Relaxed crystal structures

La2Fe14B (P42/mnm), relaxed in r2SCAN:
{"group": "P4_2/mnm", "cell": {"a": 8.796, "c": 12.365}, "sites": [["La", "4f", 0.1385, 0.1385, 0], ["La", "4g", 0.2689, 0.7311, 0], ["Fe", "4c", 0, 0.5, 0], ["Fe", "4e", 0, 0, 0.3844], ["Fe", "8j", 0.1821, 0.1821, 0.2543], ["Fe", "8j", 0.4001, 0.4001, 0.2902], ["Fe", "16k", 0.0365, 0.6377, 0.1774], ["Fe", "16k", 0.068, 0.7258, 0.3709], ["B", "4f", 0.3777, 0.3777, 0]]}

La2Co14B (P42/mnm), relaxed in r2SCAN:
{"group": "P4_2/mnm", "cell": {"a": 8.628, "c": 11.929}, "sites": [["La", "4f", 0.1394, 0.1394, 0], ["La", "4g", 0.2658, 0.7342, 0], ["Co", "4c", 0, 0.5, 0], ["Co", "4e", 0, 0, 0.3876], ["Co", "8j", 0.1838, 0.1838, 0.2524], ["Co", "8j", 0.3996, 0.3996, 0.2847], ["Co", "16k", 0.0319, 0.6412, 0.1824], ["Co", "16k", 0.0665, 0.7205, 0.3768], ["B", "4f", 0.3738, 0.3738, 0]]}

Y2Co14B (P42/mnm), relaxed in r2SCAN:
{"group": "P4_2/mnm", "cell": {"a": 8.533, "c": 11.632}, "sites": [["Y", "4f", 0.1453, 0.1453, 0], ["Y", "4g", 0.2705, 0.7295, 0], ["Co", "4c", 0, 0.5, 0], ["Co", "4e", 0, 0, 0.3836], ["Co", "8j", 0.1841, 0.1841, 0.2532], ["Co", "8j", 0.4009, 0.4009, 0.295], ["Co", "16k", 0.0334, 0.6424, 0.1783], ["Co", "16k", 0.0656, 0.7224, 0.3754], ["B", "4f", 0.3746, 0.3746, 0]]}

Th2Co14B (P42/mnm), relaxed in r2SCAN:
{"group": "P4_2/mnm", "cell": {"a": 8.611, "c": 11.713}, "sites": [["Th", "4f", 0.1484, 0.1484, 0], ["Th", "4g", 0.2775, 0.7225, 0], ["Co", "4c", 0, 0.5, 0], ["Co", "4e", 0, 0, 0.373], ["Co", "8j", 0.1826, 0.1826, 0.2531], ["Co", "8j", 0.3983, 0.3983, 0.2978], ["Co", "16k", 0.0351, 0.6388, 0.179], ["Co", "16k", 0.0679, 0.7264, 0.374], ["B", "4f", 0.3827, 0.3827, 0]]}

Ca2Co14B (P42/mnm), relaxed in r2SCAN:
{"group": "P4_2/mnm", "cell": {"a": 8.559, "c": 11.762}, "sites": [["Ca", "4f", 0.1382, 0.1382, 0], ["Ca", "4g", 0.2633, 0.7367, 0], ["Co", "4c", 0, 0.5, 0], ["Co", "4e", 0, 0, 0.3888], ["Co", "8j", 0.1833, 0.1833, 0.2525], ["Co", "8j", 0.4001, 0.4001, 0.2864], ["Co", "16k", 0.034, 0.6427, 0.1817], ["Co", "16k", 0.0653, 0.7188, 0.3799], ["B", "4f", 0.3735, 0.3735, 0]]}

Ca2Ni14B (P42/mnm), relaxed in r2SCAN:
{"group": "P4_2/mnm", "cell": {"a": 8.447, "c": 11.695}, "sites": [["Ca", "4f", 0.143, 0.143, 0], ["Ca", "4g", 0.2724, 0.7276, 0], ["Ni", "4c", 0, 0.5, 0], ["Ni", "4e", 0, 0, 0.3897], ["Ni", "8j", 0.1821, 0.1821, 0.2534], ["Ni", "8j", 0.4024, 0.4024, 0.2928], ["Ni", "16k", 0.0381, 0.6396, 0.176], ["Ni", "16k", 0.0688, 0.7243, 0.3748], ["B", "4f", 0.3742, 0.3742, 0]]}
